Relaxed crystal structures

Zr2Se (Pnma), relaxed in r2SCAN:
{"group": "Pnma", "cell": {"a": 19.248, "b": 3.677, "c": 10.284}, "sites": [["Zr", "4c", 0.0146, 0.25, 0.1165], ["Zr", "4c", 0.1092, 0.25, 0.8452], ["Zr", "4c", 0.1571, 0.25, 0.5369], ["Zr", "4c", 0.27, 0.25, 0.2537], ["Zr", "4c", 0.3489, 0.25, 0.5863], ["Zr", "4c", 0.4681, 0.25, 0.8841], ["Se", "4c", 0.1287, 0.25, 0.281], ["Se", "4c", 0.2408, 0.25, 0.9683], ["Se", "4c", 0.4257, 0.25, 0.1593]]}

Ti2Te (Pnma), relaxed in r2SCAN:
{"group": "Pnma", "cell": {"a": 18.778, "b": 3.688, "c": 9.934}, "sites": [["Ti", "4c", 0.0148, 0.25, 0.1], ["Ti", "4c", 0.0989, 0.25, 0.8617], ["Ti", "4c", 0.1631, 0.25, 0.5501], ["Ti", "4c", 0.2778, 0.25, 0.2487], ["Ti", "4c", 0.3634, 0.25, 0.5727], ["Ti", "4c", 0.469, 0.25, 0.8939], ["Te", "4c", 0.1286, 0.25, 0.2828], ["Te", "4c", 0.2352, 0.25, 0.9647], ["Te", "4c", 0.4258, 0.25, 0.1637]]}

Ti2Te (Pnma), no spin, relaxed in r2SCAN:
{"group": "Pnma", "cell": {"a": 18.767, "b": 3.691, "c": 9.922}, "sites": [["Ti", "4c", 0.0153, 0.25, 0.0992], ["Ti", "4c", 0.0987, 0.25, 0.8634], ["Ti", "4c", 0.1631, 0.25, 0.5507], ["Ti", "4c", 0.2779, 0.25, 0.2486], ["Ti", "4c", 0.3625, 0.25, 0.5734], ["Ti", "4c", 0.469, 0.25, 0.8939], ["Te", "4c", 0.1288, 0.25, 0.2831], ["Te", "4c", 0.2354, 0.25, 0.9648], ["Te", "4c", 0.4259, 0.25, 0.1643]]}

Ti2Te (Pnma), relaxed in PBEsol:
{"group": "Pnma", "cell": {"a": 18.587, "b": 3.622, "c": 9.867}, "sites": [["Ti", "4c", 0.015, 0.25, 0.1013], ["Ti", "4c", 0.0993, 0.25, 0.8617], ["Ti", "4c", 0.1616, 0.25, 0.5475], ["Ti", "4c", 0.2777, 0.25, 0.2472], ["Ti", "4c", 0.3616, 0.25, 0.5721], ["Ti", "4c", 0.468, 0.25, 0.8916], ["Te", "4c", 0.1298, 0.25, 0.2811], ["Te", "4c", 0.2366, 0.25, 0.9626], ["Te", "4c", 0.4265, 0.25, 0.1636]]}
